Relaxed surfaces of ZrN (P63/mmc)

Miller indices refer to the conventional cell with roughly a = 3.2 Å, c = 10.7 Å. A slab's termination, or an adsorbate's site, needn't be the most stable one. Unless it was free, the lattice is the bulk crystal's, which may come from another functional.

A (10-10) slab (16 N and 16 Zr atoms), relaxed in LDA:
32
Lattice="3.1705 0 0 0 10.6393 0 0 0 26.898" pbc="T T F"
Zr 1.585 2.66 7.735
N 0 1.269 8.42
N 0 4.051 8.42
Zr 1.585 0.081 9.411
Zr 1.585 5.239 9.411
N 0 6.562 10.226
N 0 9.397 10.226
Zr 0 2.66 10.3
Zr 1.585 7.979 11.044
N 1.585 1.274 11.175
N 1.585 4.046 11.175
Zr 0 5.343 12.105
Zr 0 10.616 12.105
Zr 1.585 2.66 13.034
N 1.585 6.626 12.96
N 1.585 9.333 12.96
N 0 1.306 13.938
N 0 4.013 13.938
Zr 0 7.979 13.864
Zr 1.585 0.023 14.793
Zr 1.585 5.296 14.793
N 0 6.593 15.723
N 0 9.366 15.723
Zr 0 2.66 15.854
Zr 1.585 7.979 16.598
N 1.585 1.243 16.672
N 1.585 4.077 16.672
Zr 0 5.401 17.487
Zr 0 10.558 17.487
N 1.585 6.589 18.478
N 1.585 9.37 18.478
Zr 0 7.979 19.163

A (20-21) slab (32 N and 32 Zr atoms), relaxed in LDA with the first 28 atoms held:
64
Lattice="3.1705 0 0 1.5852 21.455 0 0 0 27.7583" pbc="T T F"
Zr 3.17 12.721 11.585
Zr 1.585 20.752 11.698
Zr 1.585 7.328 11.812
N 3.17 16.629 12.089
N 1.585 11.236 12.316
Zr 3.17 4.573 12.379
N 3.17 19.365 12.442
N 1.585 13.972 12.669
Zr 1.585 1.818 12.946
Zr 3.17 9.849 13.06
Zr 1.585 17.88 13.173
N 1.585 5.726 13.45
N 3.17 0.333 13.677
Zr 3.17 15.125 13.74
N 1.585 8.462 13.804
N 3.17 3.069 14.03
Zr 1.585 12.37 14.308
Zr 3.17 20.401 14.421
Zr 3.17 6.977 14.535
N 1.585 16.278 14.812
N 3.17 10.885 15.039
Zr 1.585 4.222 15.102
N 1.585 19.014 15.165
N 3.17 13.621 15.392
Zr 3.17 1.467 15.669
Zr 1.585 9.498 15.783
Zr 3.17 17.529 15.896
N 3.17 5.374 16.174
Zr 1.585 2.498 7.725
N 3.171 1.023 8.225
N 3.171 3.799 8.566
Zr 1.585 13.015 9.053
Zr 3.171 21.132 9.053
N 3.17 11.541 9.562
Zr 1.585 4.858 9.718
N 1.585 19.681 9.666
N 3.171 14.305 9.916
Zr 3.171 2.173 10.247
Zr 1.585 10.255 10.416
Zr 3.17 18.356 10.516
N 3.17 6.047 10.738
N 1.585 0.686 10.938
Zr 1.585 15.433 10.977
N 3.17 8.849 11.102
N 1.585 3.432 11.295
Zr 1.585 14.763 16.443
N 3.17 21.39 16.388
N 3.17 8.116 16.545
N 1.585 2.748 16.748
Zr 3.17 12 17.131
Zr 1.585 19.984 17.07
Zr 1.585 6.623 17.232
N 3.17 15.938 17.535
Zr 3.17 3.935 17.756
N 1.585 10.495 17.787
N 3.17 18.705 17.947
N 1.585 13.318 18.109
Zr 3.17 9.077 18.441
Zr 1.585 17.197 18.52
N 1.585 4.989 18.9
Zr 3.17 14.597 19.177
N 1.585 7.759 19.27
Zr 3.17 6.284 19.763
N 1.585 15.689 19.927

A (10-11) slab (32 N and 32 Zr atoms), relaxed in LDA:
64
Lattice="6.3409 0 0 1.5852 10.9879 0 0 0 25.6343" pbc="T T F"
Zr 6.341 5.241 7.704
Zr 1.61 2.264 7.904
Zr 4.732 2.264 7.903
N 3.171 0.735 8.219
N 6.341 0.767 8.271
N 1.454 6.136 8.748
N 4.889 6.134 8.747
N 6.34 3.483 8.906
Zr 3.171 10.359 8.929
Zr 6.341 10.362 8.936
N 3.172 3.372 8.973
N 1.587 8.879 9.395
N 4.754 8.877 9.388
Zr 3.17 7.259 9.779
Zr 6.341 7.343 9.909
Zr 1.626 4.453 10.122
Zr 4.716 4.454 10.123
Zr 6.342 1.687 10.419
Zr 3.17 1.639 10.452
N 1.586 0.083 10.926
N 4.754 0.087 10.932
N 3.17 5.488 11.33
N 6.342 5.471 11.357
Zr 1.591 9.606 11.519
Zr 4.749 9.589 11.519
N 1.592 2.749 11.649
N 4.748 2.748 11.649
N 3.166 8.133 11.997
N 6.345 8.139 12.034
Zr 1.593 6.594 12.545
Zr 4.748 6.593 12.547
Zr 3.17 3.782 12.815
Zr 6.342 3.775 12.819
Zr 1.577 0.963 13.09
Zr 4.764 0.964 13.088
N 1.589 10.413 13.637
N 4.752 10.406 13.6
N 1.578 4.808 13.985
N 4.763 4.809 13.986
Zr 3.165 8.939 14.115
Zr 6.348 8.956 14.116
N 3.169 2.086 14.277
N 6.341 2.07 14.305
N 1.584 7.474 14.708
N 4.757 7.471 14.702
Zr 3.17 5.87 15.215
Zr 6.341 5.919 15.182
Zr 1.545 3.104 15.513
Zr 4.795 3.104 15.511
Zr 3.171 0.214 15.726
Zr 6.341 0.299 15.855
N 3.168 9.667 16.24
N 6.342 9.668 16.246
N 3.171 4.075 16.729
N 6.34 4.186 16.662
Zr 1.585 8.186 16.705
Zr 4.756 8.183 16.699
N 1.717 1.422 16.887
N 4.622 1.423 16.887
N 3.171 6.79 17.363
N 6.341 6.822 17.415
Zr 1.56 5.294 17.73
Zr 4.78 5.293 17.731
Zr 3.171 2.317 17.93

A (10-12) slab (20 N and 20 Zr atoms), relaxed in LDA:
40
Lattice="3.1705 0 0 0 11.9729 0 0 0 27.5605" pbc="T T F"
N 0 2.487 7.722
Zr 0 0.644 8.601
N 1.585 11.004 8.648
Zr 1.585 3.355 8.717
Zr 0 9.464 8.996
N 1.585 7.887 9.073
Zr 0 6.333 9.397
N 1.585 1.506 9.926
N 0 4.21 10.238
Zr 1.585 11.399 10.972
N 0 9.749 11.104
Zr 0 2.258 11.316
Zr 1.585 8.17 11.355
N 0 6.617 11.577
Zr 1.585 4.973 11.716
N 0 0.226 12.392
N 1.585 2.929 12.746
Zr 0 10.125 13.377
N 1.585 8.492 13.568
Zr 1.585 0.949 13.78
Zr 0 6.936 13.78
N 1.585 5.379 13.992
Zr 0 3.746 14.183
N 1.585 10.942 14.815
N 0 1.673 15.169
Zr 1.585 8.898 15.845
N 0 7.254 15.983
Zr 1.585 5.702 16.205
Zr 0 11.614 16.244
N 0 4.122 16.456
Zr 1.585 2.473 16.589
N 0 9.661 17.322
N 1.585 0.392 17.634
Zr 0 7.538 18.163
N 1.585 5.984 18.488
Zr 0 4.408 18.564
Zr 1.585 10.516 18.844
N 1.585 2.867 18.913
Zr 0 1.255 18.959
N 0 11.384 19.838
